Relaxed point defects in Sr5Sb2O2 (Ima2)

Each is one defect in a periodic cell, named by the atoms that it adds and removes. Nearby atoms may have rearranged, and its site needn't be the most stable one. Unless it was free, the lattice is the bulk crystal's, which may come from another functional.

C in place of one Sb atom (CO12Sb11Sr30, charge -1), relaxed in r2SCAN+rVV10:
54
Lattice="0 7.1133 -7.0314 10.503 3.5566 -3.5157 0 -7.1133 -14.0628" pbc="T T T"
Sr 5.22 0.877 -21.098
Sr 10.472 1.818 -20.138
O 5.082 0.669 -18.72
Sr 2.916 -0.355 -18.405
O 0.361 -0.028 -18.436
Sb 8.076 3.486 -18.416
Sr 7.304 0.005 -18.212
Sr 4.592 2.864 -17.777
Sr 0.428 1.945 -16.834
O 5.09 3.041 -15.342
O 5.229 -4.103 -15.11
Sb 8.181 7.004 -15.051
Sb 2.39 -0.059 -14.994
Sr 7.335 3.686 -15.049
O 0.374 -3.545 -14.927
Sb 8.198 -0.033 -14.909
Sr 7.45 -3.323 -14.785
Sr 2.924 -3.386 -14.693
Sr 2.902 3.824 -14.725
Sr 5.224 0.973 -14.098
Sr 0.146 1.699 -13.236
Sr 10.355 8.888 -13.182
Sr 0.134 -1.889 -13.062
Sr 0.322 -5.227 -13.05
O 5.224 0.428 -11.736
Sb 8.137 3.492 -11.569
C 1.921 -3.387 -11.467
Sr 2.943 -0.487 -11.378
Sr 7.469 -0.273 -11.442
O 0.401 -0.012 -11.433
Sb 2.322 3.65 -11.367
O 10.208 7.098 -11.428
Sr 7.606 6.876 -11.329
Sr 5.233 2.493 -10.524
Sr 0.154 -1.872 -9.745
Sr 0.08 1.724 -9.703
Sr 10.392 1.79 -9.689
Sr 10.417 8.937 -9.663
O 5.304 3.009 -8.159
Sb 2.335 7.015 -7.975
O 0.338 -3.554 -7.881
Sb 2.376 0.051 -7.868
O 10.194 3.571 -7.903
Sb 8.19 7.156 -7.876
Sr 3.067 3.723 -7.842
Sr 7.586 3.802 -7.829
Sr 5.333 0.944 -6.975
Sr 0.011 1.769 -6.155
O 5.319 0.553 -4.602
Sb 2.336 3.467 -4.481
Sr 3.079 -0.178 -4.298
Sb 8.163 3.715 -4.327
Sr 5.273 2.64 -3.437
Sr 0.057 1.809 -2.569

C in place of one Sb atom (CO12Sb11Sr30, charge +1, atomic moments summing to 0.9 μB), loosely relaxed in r2SCAN+rVV10:
54
Lattice="0 7.1133 -7.0314 10.503 3.5566 -3.5157 0 -7.1133 -14.0628" pbc="T T T"
Sr 5.24 0.871 -21.123
Sr 10.451 1.783 -20.173
O 5.063 0.719 -18.714
Sr 2.917 -0.38 -18.391
O 0.364 -0.019 -18.419
Sb 8.077 3.513 -18.432
Sr 7.29 -0.029 -18.243
Sr 4.75 2.866 -17.733
Sr 0.265 1.822 -16.721
O 5.105 3.006 -15.353
O 5.218 -4.123 -15.169
Sr 2.901 -3.406 -15.042
Sb 2.387 -0.071 -14.958
Sr 7.342 3.727 -14.989
Sb 8.184 7.018 -15.039
O 0.387 -3.543 -14.891
Sb 8.282 -0.041 -14.913
Sr 7.431 -3.34 -14.826
Sr 2.905 3.749 -14.625
Sr 5.282 0.93 -14.13
Sr 0.097 1.755 -13.189
Sr 10.369 8.883 -13.165
Sr 0.21 -5.301 -13.109
Sr 0.071 -1.798 -13.126
O 5.217 0.507 -11.749
Sb 8.172 3.484 -11.562
Sr 7.444 -0.224 -11.4
Sr 2.893 -0.144 -11.384
O 0.345 0 -11.432
O 10.219 7.093 -11.408
C 1.905 -3.448 -11.324
Sb 2.333 3.612 -11.343
Sr 7.606 6.858 -11.339
Sr 5.28 2.587 -10.533
Sr 0.074 -1.815 -9.694
Sr 0.054 1.761 -9.671
Sr 10.409 1.79 -9.659
Sr 10.423 8.9 -9.659
O 5.31 2.999 -8.154
O 0.37 -3.564 -7.901
Sb 2.382 -0.035 -7.919
O 10.214 3.563 -7.891
Sb 2.338 7.059 -7.932
Sb 8.189 7.14 -7.872
Sr 3.093 3.734 -7.827
Sr 7.591 3.767 -7.8
Sr 5.328 0.9 -7.021
Sr 0.031 1.749 -6.151
O 5.328 0.525 -4.641
Sb 2.355 3.468 -4.46
Sr 3.105 -0.209 -4.286
Sb 8.206 3.732 -4.304
Sr 5.329 2.613 -3.508
Sr 0.043 1.788 -2.599

C in place of one Sb atom (CO12Sb11Sr30, charge +3, atomic moments summing to 0.9 μB), loosely relaxed in r2SCAN+rVV10:
54
Lattice="0 7.1133 -7.0314 10.503 3.5566 -3.5157 0 -7.1133 -14.0628" pbc="T T T"
O 10.499 3.592 -21.953
Sr 5.163 0.916 -20.813
Sr 10.399 1.776 -20.222
O 5.222 0.509 -18.517
Sb 8.117 3.592 -18.504
Sr 2.995 -0.31 -18.296
Sr 7.49 -0.128 -18.208
Sr 5.042 2.75 -17.637
Sr 10.392 1.881 -16.729
Sr 0.21 1.813 -16.646
O 5.165 3.006 -15.251
Sb 8.24 7.028 -15.074
Sr 2.598 -3.422 -15.015
Sb 2.354 -0.091 -14.978
O 0.18 -3.52 -14.931
Sr 8.036 -3.338 -14.928
Sb 8.376 -0.03 -14.901
Sr 7.374 3.797 -14.905
Sr 2.97 3.796 -14.6
Sr 5.309 0.858 -14.187
Sr 0.249 -5.325 -13.185
Sr 0.111 1.802 -13.188
Sr 10.382 8.908 -13.231
Sr 10.476 1.853 -13.123
O 3.856 -4.09 -12.845
C 2.723 -4.532 -12.42
O 5.227 0.618 -11.783
Sb 8.202 3.576 -11.566
Sr 7.623 6.945 -11.462
O 10.295 7.131 -11.455
Sr 7.409 -0.181 -11.371
O 0.336 -0.04 -11.45
Sr 2.91 0.091 -11.39
Sb 2.315 3.649 -11.38
Sr 5.297 2.736 -10.645
Sr 0.067 1.814 -9.692
Sr 10.415 1.829 -9.68
Sr 10.49 8.894 -9.749
O 5.302 2.984 -8.236
Sb 2.387 7.107 -8.083
Sb 2.339 -0.019 -7.958
Sb 8.076 7.269 -7.967
O 0.415 -3.542 -7.948
O 10.207 3.608 -7.94
Sr 3.098 3.737 -7.877
Sr 7.561 3.768 -7.877
Sr 5.329 0.811 -7.27
Sr 0.004 1.776 -6.207
Sr 10.49 5.329 -6.203
O 5.33 0.582 -4.877
Sr 3.12 -0.184 -4.401
Sb 2.293 3.546 -4.446
Sb 8.233 3.691 -4.343
Sr 5.298 2.641 -3.918

C in place of one Sb atom (CO12Sb11Sr30, atomic moments summing to 0.4 μB), relaxed in r2SCAN+rVV10:
54
Lattice="0 7.1133 -7.0314 10.503 3.5566 -3.5157 0 -7.1133 -14.0628" pbc="T T T"
Sr 5.231 0.885 -21.106
Sr 10.442 1.81 -20.162
O 5.054 0.716 -18.713
Sr 2.906 -0.356 -18.397
O 0.354 -0.02 -18.428
Sb 8.061 3.502 -18.427
Sr 7.277 0.002 -18.22
Sr 4.64 2.889 -17.739
Sr 0.382 1.894 -16.778
O 5.105 3.021 -15.35
O 5.216 -4.111 -15.155
Sr 2.89 -3.414 -14.971
Sb 2.394 -0.091 -14.967
Sr 7.352 3.697 -15.019
Sb 8.189 6.996 -15.043
O 0.369 -3.544 -14.919
Sb 8.25 -0.023 -14.903
Sr 7.435 -3.32 -14.814
Sr 2.892 3.805 -14.732
Sr 5.237 0.96 -14.099
Sr 0.132 1.721 -13.208
Sr 10.359 8.881 -13.175
Sr 0.259 -5.268 -13.092
Sr 0.127 -1.848 -13.098
O 5.221 0.462 -11.726
Sb 8.159 3.482 -11.567
Sr 7.468 -0.24 -11.41
O 0.381 -0.015 -11.427
Sb 2.334 3.628 -11.366
O 10.217 7.097 -11.414
C 1.958 -3.421 -11.282
Sr 2.926 -0.328 -11.342
Sr 7.609 6.85 -11.349
Sr 5.265 2.547 -10.531
Sr 0.154 -1.852 -9.715
Sr 0.067 1.742 -9.685
Sr 10.395 1.79 -9.669
Sr 10.417 8.92 -9.663
O 5.305 2.997 -8.156
Sb 2.338 7.042 -7.959
O 0.344 -3.561 -7.876
Sb 2.367 0.034 -7.873
O 10.197 3.568 -7.891
Sb 8.177 7.149 -7.882
Sr 3.077 3.718 -7.828
Sr 7.587 3.777 -7.817
Sr 5.338 0.904 -7.017
Sr 0.017 1.759 -6.149
O 5.331 0.53 -4.639
Sb 2.347 3.473 -4.46
Sr 3.099 -0.195 -4.296
Sb 8.182 3.731 -4.313
Sr 5.313 2.613 -3.488
Sr 0.032 1.798 -2.591

C in place of one Sb atom (CO12Sb11Sr30, charge +2, atomic moments summing to 1.1 μB), loosely relaxed in r2SCAN+rVV10:
54
Lattice="0 7.1133 -7.0314 10.503 3.5566 -3.5157 0 -7.1133 -14.0628" pbc="T T T"
Sr 5.227 0.823 -21.181
O 5.174 0.65 -18.761
Sr 7.399 -0.112 -18.453
Sb 8.184 3.563 -18.458
Sr 2.998 -0.4 -18.414
O 0.453 -0.025 -18.423
Sr 5.033 2.754 -17.665
Sr 0.033 -1.806 -16.698
Sr 0.224 1.726 -16.634
O 5.199 3.051 -15.288
O 5.261 -4.186 -15.246
Sr 2.964 -3.439 -15.074
Sb 2.474 -0.086 -14.953
Sb 8.078 -0.041 -14.98
Sb 8.247 7.052 -15.009
O 0.429 -3.547 -14.915
C 10.166 -0.038 -14.937
Sr 7.396 3.828 -14.913
Sr 7.442 -3.47 -14.833
Sr 2.966 3.817 -14.654
Sr 5.253 1.049 -13.979
Sr 0.234 -5.406 -13.212
Sr 0.054 -1.729 -13.22
Sr 0.17 1.78 -13.17
Sr 10.413 8.881 -13.159
O 5.252 0.637 -11.618
Sb 8.212 3.494 -11.555
O 0.412 -0.024 -11.424
O 10.258 7.087 -11.405
Sr 7.405 -0.202 -11.257
Sr 2.953 0.006 -11.273
Sb 2.36 3.628 -11.344
Sr 7.645 6.884 -11.34
Sr 5.327 2.758 -10.502
Sr 0.084 1.783 -9.652
Sr 10.492 8.872 -9.664
Sr 0.067 -1.747 -9.611
Sr 10.458 1.8 -9.641
O 5.353 3.021 -8.123
Sb 2.365 7 -7.981
O 0.447 -3.558 -7.902
Sb 2.395 0.003 -7.879
O 10.248 3.558 -7.89
Sb 8.227 7.135 -7.874
Sr 3.116 3.711 -7.802
Sr 7.641 3.754 -7.768
Sr 5.363 0.89 -7.049
Sr 0.049 1.745 -6.147
O 5.369 0.52 -4.671
Sb 2.372 3.448 -4.476
Sr 3.143 -0.197 -4.303
Sb 8.241 3.693 -4.302
Sr 5.339 2.624 -3.588
Sr 0.112 1.767 -2.625

As in place of one O atom (AsO11Sb12Sr30, charge -1), relaxed in r2SCAN+rVV10:
54
Lattice="0 7.1133 -7.0314 10.503 3.5566 -3.5157 0 -7.1133 -14.0628" pbc="T T T"
O 10.457 3.53 -21.929
Sr 5.249 0.914 -21.006
Sr 10.369 1.743 -20.169
Sb 8.156 3.612 -18.467
Sr 8.006 -0.268 -18.352
Sr 2.497 -0.254 -18.347
As 5.254 -0.185 -17.94
Sr 5.254 2.74 -17.512
Sr 0.069 1.803 -16.615
Sr 10.419 1.813 -16.615
O 5.251 -4.091 -15.203
O 5.249 2.943 -15.146
Sb 8.131 7.095 -14.978
O 0.044 -3.587 -14.904
Sr 2.953 -3.4 -14.869
Sr 7.542 -3.386 -14.867
O 10.369 3.572 -14.884
Sb 2.164 -0.065 -14.841
Sb 8.344 -0.063 -14.842
Sr 2.965 3.669 -14.77
Sr 7.525 3.675 -14.768
Sr 5.256 0.626 -14.502
Sr 10.463 8.864 -13.196
Sr 0.127 -5.365 -13.134
Sr 0 1.794 -13.13
O 5.247 0.534 -11.921
Sb 2.341 -3.515 -11.453
Sr 3.036 -0.177 -11.466
Sr 7.463 -0.162 -11.469
Sb 2.326 3.634 -11.41
Sb 8.172 3.623 -11.397
Sr 7.444 7.081 -11.275
Sr 5.24 2.588 -10.629
Sr 10.405 8.842 -9.68
Sr 0.008 -1.769 -9.615
Sr 0.063 1.792 -9.644
Sr 10.458 1.8 -9.646
O 5.243 3.037 -8.22
Sb 2.383 -0.029 -7.953
O 0.171 -3.541 -7.855
O 0.078 3.551 -7.906
O 10.492 3.552 -7.903
Sr 7.511 3.758 -7.854
Sb 2.338 7.074 -7.907
Sb 8.168 7.062 -7.913
Sr 2.968 3.756 -7.848
Sr 5.25 1.004 -6.997
Sr 0.052 1.752 -6.163
O 5.246 0.815 -4.599
Sb 2.198 3.522 -4.425
Sb 8.288 3.506 -4.42
Sr 3.042 -0.032 -4.243
Sr 5.234 3.129 -3.595
Sr 0.116 1.72 -2.642

As in place of one O atom (AsO11Sb12Sr30, charge +1), loosely relaxed in r2SCAN+rVV10:
54
Lattice="0 7.1133 -7.0314 10.503 3.5566 -3.5157 0 -7.1133 -14.0628" pbc="T T T"
Sr 5.339 0.966 -21.305
Sr 10.38 1.788 -20.262
Sr 10.469 5.338 -20.221
Sb 7.979 3.516 -18.677
Sr 7.962 -0.277 -18.614
O 0.306 0.013 -18.46
O 10.429 -0.008 -18.488
Sr 2.739 -0.185 -18.28
Sr 5.281 2.532 -17.32
Sr 10.424 1.866 -16.73
Sr 10.446 5.36 -16.69
As 5.728 -0.59 -16.515
O 5.191 -4.191 -15.412
Sb 8.055 0.12 -15.172
Sr 7.245 -3.106 -15.075
O 5.246 3.134 -15.088
Sr 3.066 -3.223 -14.963
Sb 2.147 0.061 -14.868
O 10.178 3.569 -14.94
Sr 2.984 3.782 -14.857
Sb 8.178 7.16 -14.905
Sr 7.55 3.839 -14.76
Sr 5.122 1.014 -13.948
Sr 0.212 -5.347 -13.213
Sr 10.334 1.795 -13.19
O 5.247 0.55 -11.578
O 10.16 -0.005 -11.473
Sb 2.331 3.518 -11.535
Sb 2.372 -3.567 -11.436
Sb 8.146 3.631 -11.39
Sr 3.049 -0.232 -11.308
Sr 7.515 -0.176 -11.286
Sr 7.422 6.994 -11.348
Sr 5.222 2.68 -10.505
Sr 0.072 1.796 -9.667
Sr 10.424 1.796 -9.674
Sr 0.062 5.29 -9.689
Sr 10.452 8.879 -9.688
O 5.202 2.971 -8.114
Sb 2.27 -0.083 -8
Sb 8.213 6.995 -7.981
O 0.277 3.549 -7.908
Sb 2.427 7.064 -7.874
Sr 2.904 3.709 -7.816
Sr 7.433 3.697 -7.802
Sr 5.177 0.818 -7.108
Sr 0.101 1.747 -6.167
O 5.224 0.666 -4.716
Sb 8.339 3.508 -4.462
O 0.343 -0.029 -4.403
Sb 2.278 3.629 -4.414
Sr 2.967 -0.18 -4.324
Sr 5.262 2.892 -3.773
Sr 0.222 1.718 -2.678

As in place of one O atom (AsO11Sb12Sr30, charge +3), relaxed in r2SCAN+rVV10:
54
Lattice="0 7.1133 -7.0314 10.503 3.5566 -3.5157 0 -7.1133 -14.0628" pbc="T T T"
Sr 2.701 -0.149 -18.609
Sr 7.812 -0.142 -18.59
O 0.247 0.014 -18.451
Sb 8.206 3.546 -18.495
O 10.251 0.015 -18.449
Sr 5.235 2.545 -17.371
Sr 0.008 -1.797 -16.724
Sr 0.047 1.789 -16.726
Sr 10.451 1.793 -16.706
As 5.222 -0.686 -16.29
O 5.265 -4.406 -15.635
O 5.251 3.351 -15.23
Sb 2.729 0.011 -15.081
Sb 7.768 -0.012 -15.051
O 10.442 3.571 -15.001
Sr 2.924 3.946 -14.964
Sr 7.581 3.946 -14.97
Sb 8.2 7.2 -15.004
Sr 3.25 -3.509 -14.892
Sr 7.298 -3.537 -14.894
Sr 5.253 1.6 -13.591
Sr 0.001 -5.349 -13.215
Sr 0.154 1.837 -13.198
Sr 10.364 1.833 -13.194
Sb 2.295 -3.546 -11.479
Sb 2.461 3.586 -11.514
Sb 8.057 3.575 -11.517
Sr 7.713 7.051 -11.475
O 10.302 7.117 -11.451
O 5.252 0.541 -11.441
Sr 3.056 -0.239 -11.274
Sr 7.456 -0.247 -11.297
Sr 5.262 2.566 -10.202
Sr 0.083 1.822 -9.713
Sr 10.419 1.821 -9.71
Sr 0.024 5.329 -9.698
Sr 10.462 5.33 -9.693
Sr 10.368 8.888 -9.689
Sr 5.265 7.504 -8.853
O 0.069 -3.547 -7.972
Sb 2.301 0.087 -7.958
Sb 2.303 7.075 -7.871
Sb 8.215 7.074 -7.858
O 5.255 3.011 -7.83
Sr 2.974 3.716 -7.718
Sr 7.548 3.716 -7.712
Sr 5.257 0.838 -6.859
Sb 2.211 3.605 -4.451
Sr 2.799 -0.059 -4.433
O 0.169 0.007 -4.413
Sb 8.291 3.607 -4.434
O 5.251 0.687 -4.346
Sr 5.253 3.135 -3.928
Sr 0.132 1.775 -2.648

As in place of one O atom (AsO11Sb12Sr30, atomic moments summing to 0.5 μB), relaxed in r2SCAN+rVV10:
54
Lattice="0 7.1133 -7.0314 10.503 3.5566 -3.5157 0 -7.1133 -14.0628" pbc="T T T"
Sr 5.313 1.024 -21.208
Sr 10.349 1.793 -20.232
Sr 10.491 5.359 -20.204
Sb 7.998 3.533 -18.642
Sr 7.932 -0.278 -18.505
O 0.209 0.012 -18.45
O 10.422 0.002 -18.466
Sr 2.687 -0.21 -18.309
Sr 5.285 2.483 -17.337
As 5.387 -0.723 -16.987
Sr 10.413 1.844 -16.686
Sr 10.419 5.361 -16.663
O 5.222 -4.149 -15.379
Sr 7.316 -3.108 -15.094
O 5.27 2.999 -15.066
Sr 3.083 -3.189 -15.007
Sb 8.247 0.055 -14.999
O 10.2 3.578 -14.907
Sb 8.16 7.142 -14.909
Sb 2.124 0.072 -14.83
Sr 3.033 3.71 -14.793
Sr 7.569 3.747 -14.745
Sr 5.216 0.77 -14.149
Sr 0.201 -5.329 -13.188
Sr 10.406 1.794 -13.156
O 5.275 0.545 -11.716
Sb 2.431 -3.552 -11.461
Sb 2.313 3.557 -11.493
Sr 3.076 -0.208 -11.354
Sr 7.559 -0.153 -11.35
O 10.218 0.006 -11.417
Sb 8.171 3.655 -11.37
Sr 7.397 7.046 -11.318
Sr 5.241 2.653 -10.582
Sr 10.433 1.8 -9.653
Sr 0.041 5.304 -9.678
Sr 10.444 8.885 -9.677
Sr 0.061 1.799 -9.649
O 5.206 2.989 -8.174
Sb 2.309 -0.091 -7.988
O 0.281 3.555 -7.904
Sb 8.186 7.018 -7.948
Sb 2.417 7.075 -7.88
Sr 2.908 3.728 -7.826
Sr 7.436 3.714 -7.818
Sr 5.2 0.881 -7.085
Sr 0.088 1.76 -6.156
O 5.214 0.741 -4.695
Sb 8.334 3.505 -4.462
O 0.296 -0.014 -4.39
Sb 2.219 3.605 -4.411
Sr 2.968 -0.102 -4.29
Sr 5.246 3.019 -3.758
Sr 0.183 1.734 -2.649

As in place of one O atom (AsO11Sb12Sr30, charge +2, atomic moments summing to 0.4 μB), loosely relaxed in r2SCAN+rVV10:
54
Lattice="0 7.1133 -7.0314 10.503 3.5566 -3.5157 0 -7.1133 -14.0628" pbc="T T T"
Sr 10.469 1.771 -20.232
Sr 2.704 -0.173 -18.564
Sr 7.81 -0.154 -18.534
O 0.249 0.009 -18.458
O 10.257 0.007 -18.458
Sb 8.169 3.56 -18.501
Sr 5.254 2.539 -17.374
Sr 0.041 1.801 -16.728
Sr 10.474 1.804 -16.704
As 5.138 -0.626 -16.246
O 5.266 -4.351 -15.628
O 5.252 3.276 -15.197
Sb 2.503 -0.036 -15.034
Sb 8.022 0.013 -15.03
O 10.45 3.579 -14.979
Sb 8.181 7.181 -14.999
Sr 3.246 -3.443 -14.896
Sr 7.276 -3.42 -14.891
Sr 2.934 3.899 -14.923
Sr 7.576 3.894 -14.926
Sr 5.256 1.36 -13.759
Sr 0.037 -5.333 -13.202
Sr 0.139 1.813 -13.206
Sr 10.378 1.811 -13.2
Sb 2.349 -3.554 -11.477
O 5.255 0.524 -11.505
Sb 2.427 3.595 -11.494
Sb 8.088 3.582 -11.486
Sr 7.711 7.064 -11.471
O 10.307 7.117 -11.448
Sr 3.046 -0.239 -11.287
Sr 7.475 -0.231 -11.307
Sr 5.253 2.564 -10.29
Sr 0.077 1.809 -9.707
Sr 10.429 1.81 -9.704
Sr 0.016 5.326 -9.698
Sr 10.474 5.327 -9.693
Sr 10.368 8.894 -9.679
Sr 5.265 7.567 -8.839
O 0.09 -3.539 -7.95
Sb 2.322 0.067 -7.958
O 5.252 3.017 -7.901
Sb 2.309 7.068 -7.865
Sb 8.203 7.067 -7.851
Sr 2.969 3.717 -7.753
Sr 7.539 3.721 -7.752
Sr 5.257 0.884 -6.851
Sb 2.193 3.583 -4.47
Sb 8.293 3.595 -4.453
O 0.185 0.004 -4.41
Sr 2.801 -0.042 -4.431
O 5.256 0.729 -4.335
Sr 5.241 3.208 -3.91
Sr 0.13 1.778 -2.642

P in place of one O atom (O11PSb12Sr30, charge -1), loosely relaxed in r2SCAN+rVV10:
54
Lattice="0 7.1133 -7.0314 10.503 3.5566 -3.5157 0 -7.1133 -14.0628" pbc="T T T"
O 10.453 3.534 -21.937
Sr 5.227 0.877 -21.058
Sr 10.363 1.742 -20.179
Sb 8.186 3.622 -18.43
Sr 2.531 -0.29 -18.336
Sr 7.943 -0.251 -18.308
P 5.236 -0.024 -18.166
Sr 5.222 2.757 -17.567
Sr 0.08 1.812 -16.634
Sr 10.451 1.809 -16.63
O 5.239 -4.09 -15.22
O 5.207 2.953 -15.178
Sb 8.138 7.038 -15.042
O 0.017 -3.589 -14.918
Sr 2.938 -3.412 -14.883
Sr 7.536 -3.395 -14.861
Sb 2.177 -0.089 -14.906
Sb 8.323 -0.032 -14.842
Sr 2.932 3.723 -14.779
Sr 7.41 3.701 -14.786
Sr 5.214 0.655 -14.484
Sr 0.064 1.799 -13.152
Sr 10.394 8.872 -13.21
Sr 0.112 -5.367 -13.147
O 5.194 0.548 -11.941
Sb 2.325 -3.528 -11.48
Sr 2.924 -0.154 -11.462
Sr 7.389 -0.172 -11.474
Sb 8.158 3.576 -11.477
O 0.226 0.018 -11.392
Sb 2.324 3.683 -11.388
O 10.258 7.104 -11.437
Sr 7.549 7.048 -11.318
Sr 5.236 2.595 -10.656
Sr 0.062 1.796 -9.662
Sr 10.427 1.806 -9.66
Sr 10.494 5.31 -9.698
Sr 10.392 8.852 -9.689
Sr 0.039 -1.762 -9.627
O 5.279 3.022 -8.244
O 0.317 -3.528 -7.869
Sb 2.382 0.021 -7.908
O 10.196 3.561 -7.921
Sr 7.577 3.768 -7.872
Sb 2.31 7.067 -7.949
Sb 8.163 7.095 -7.916
Sr 3.079 3.781 -7.836
Sr 5.308 0.993 -7.013
O 5.304 0.802 -4.614
Sb 2.201 3.487 -4.463
Sb 8.272 3.54 -4.398
Sr 3.145 -0.065 -4.262
Sr 5.253 3.075 -3.598
Sr 0.07 1.731 -2.657

P in place of one O atom (O11PSb12Sr30, charge +1), relaxed in r2SCAN+rVV10:
54
Lattice="0 7.1133 -7.0314 10.503 3.5566 -3.5157 0 -7.1133 -14.0628" pbc="T T T"
Sr 5.202 0.985 -21.363
Sr 10.29 1.771 -20.272
Sr 2.554 -0.279 -18.599
O 0.085 0.015 -18.503
O 10.219 0.018 -18.484
Sb 8.111 3.548 -18.486
Sr 7.799 -0.183 -18.307
Sr 5.205 2.478 -17.299
Sr 0.067 1.861 -16.771
P 4.648 -0.572 -16.476
O 5.296 -4.172 -15.467
Sb 2.418 0.076 -15.163
Sr 3.226 -3.121 -15.125
O 5.233 3.118 -15.08
Sr 7.385 -3.157 -15.015
Sb 8.241 7.021 -15.044
Sb 8.325 0.121 -14.927
Sr 7.485 3.783 -14.85
Sr 2.93 3.816 -14.794
Sr 5.329 0.977 -13.974
Sr 0.134 -5.316 -13.255
Sr 0.06 -1.757 -13.198
Sr 0.175 1.796 -13.207
Sr 10.394 8.871 -13.212
Sb 2.521 -3.599 -11.665
O 5.252 0.553 -11.598
O 0.38 0 -11.482
Sb 8.177 3.523 -11.542
O 10.214 7.093 -11.451
Sb 2.34 3.658 -11.42
Sr 7.539 6.962 -11.375
Sr 2.99 -0.189 -11.284
Sr 7.458 -0.204 -11.31
Sr 5.258 2.691 -10.536
Sr 0.053 -1.751 -9.668
Sr 0.09 1.796 -9.693
Sr 10.429 1.806 -9.677
Sr 10.447 5.303 -9.707
Sr 10.28 8.861 -9.719
O 5.284 2.971 -8.139
Sb 2.302 7.005 -7.983
O 0.297 -3.548 -7.934
Sb 2.321 0.034 -7.89
O 10.231 3.553 -7.92
Sb 8.094 7.047 -7.905
Sr 3.041 3.684 -7.813
Sr 7.587 3.71 -7.819
Sr 5.321 0.82 -7.139
O 5.282 0.672 -4.739
Sb 2.155 3.531 -4.489
Sb 8.223 3.641 -4.415
Sr 3.085 -0.117 -4.334
Sr 5.231 2.9 -3.82
Sr 0.051 1.764 -2.68

P in place of one O atom (O11PSb12Sr30, charge +3), relaxed in r2SCAN+rVV10:
54
Lattice="0 7.1133 -7.0314 10.503 3.5566 -3.5157 0 -7.1133 -14.0628" pbc="T T T"
Sr 10.381 1.738 -20.118
P 3.747 1.661 -20.028
Sr 7.844 -0.182 -18.476
O 0.142 -0.04 -18.354
O 10.234 -0.035 -18.39
Sb 8.143 3.555 -18.421
Sr 2.582 -0.341 -18.183
Sr 5.261 2.642 -17.414
Sr 10.437 1.796 -16.654
Sr 0 1.768 -16.589
O 5.401 -4.015 -15.857
O 5.27 3.073 -15.136
Sr 3.358 -3.231 -15.006
Sr 7.463 -3.432 -14.893
Sb 8.151 -0.063 -14.948
Sb 2.389 0.007 -14.874
O 10.436 3.515 -14.865
Sb 8.24 7.107 -14.895
Sr 7.594 3.755 -14.798
Sr 2.986 3.701 -14.714
Sr 5.318 1.019 -13.899
Sr 0.03 -5.355 -13.096
Sr 0.104 1.762 -13.088
Sr 10.382 1.75 -13.107
Sb 2.391 -3.626 -11.548
O 5.275 0.52 -11.546
Sr 3.05 -0.192 -11.301
Sb 8.169 3.546 -11.35
Sb 2.415 3.587 -11.31
Sr 7.708 6.968 -11.346
O 10.484 7.084 -11.337
Sr 7.518 -0.224 -11.246
Sr 5.278 2.54 -10.296
Sr 0.11 1.737 -9.596
Sr 10.497 1.755 -9.608
Sr 0.01 5.266 -9.619
Sr 10.383 8.825 -9.57
Sr 5.315 7.858 -8.7
Sb 2.376 -0.09 -7.926
O 0.087 -3.582 -7.844
O 5.258 2.891 -7.824
Sb 8.21 6.992 -7.811
Sr 2.975 3.594 -7.681
Sr 7.517 3.668 -7.711
Sb 2.42 7.117 -7.571
Sr 5.298 0.719 -6.871
Sr 0.06 1.699 -6.082
Sr 2.889 -0.119 -4.365
Sb 8.392 3.564 -4.402
O 0.348 -0.04 -4.284
O 5.314 0.67 -4.292
Sb 2.242 3.543 -4.336
Sr 5.34 3.101 -4.145
Sr 0.171 1.755 -2.56

P in place of one O atom (O11PSb12Sr30, atomic moments summing to 0.5 μB), relaxed in r2SCAN+rVV10:
54
Lattice="0 7.1133 -7.0314 10.503 3.5566 -3.5157 0 -7.1133 -14.0628" pbc="T T T"
Sr 5.253 0.834 -21.541
Sr 10.418 1.8 -20.168
Sr 10.502 5.374 -20.167
P 5.24 -1.182 -19.316
Sb 8.085 3.528 -18.477
Sr 7.857 -0.247 -18.394
Sr 2.644 -0.143 -18.421
O 0.123 0.032 -18.413
O 10.38 0.01 -18.426
Sr 5.277 2.378 -17.416
Sr 10.451 1.818 -16.65
O 5.262 -4.047 -15.392
O 5.29 3.018 -15.189
Sb 8.149 -0.021 -14.979
Sr 3.043 -3.36 -14.909
Sr 7.482 -3.362 -14.912
Sb 2.354 0.016 -14.921
O 10.294 3.57 -14.913
Sb 8.2 7.116 -14.89
Sr 3.047 3.768 -14.838
Sr 7.611 3.784 -14.841
Sr 5.293 0.991 -13.912
Sr 0.1 -5.319 -13.159
Sr 0.059 1.803 -13.134
Sr 10.37 1.798 -13.134
O 5.304 0.56 -11.557
Sb 2.383 3.575 -11.498
Sb 2.404 -3.553 -11.402
O 10.268 0.003 -11.383
Sb 8.15 3.684 -11.407
Sr 3.097 -0.21 -11.269
Sr 7.585 -0.177 -11.254
Sr 7.432 7.09 -11.348
Sr 5.28 2.677 -10.437
Sr 0.03 5.338 -9.685
Sr 10.484 8.909 -9.677
Sr 0.119 1.824 -9.634
Sr 10.384 1.84 -9.616
O 5.111 2.976 -8.078
Sb 2.299 -0.093 -7.961
Sb 8.287 7.14 -7.954
O 0.285 3.587 -7.891
Sb 2.272 7.18 -7.934
Sr 2.928 3.861 -7.695
Sr 7.021 4.122 -7.385
Sr 5.213 0.839 -7.084
Sr 0.074 1.765 -6.154
O 5.235 0.793 -4.682
O 0.383 0.019 -4.391
Sb 8.36 3.507 -4.355
Sr 2.948 -0.055 -4.303
Sb 2.19 3.638 -4.345
Sr 5.251 3.108 -3.787
Sr 0.101 1.747 -2.651
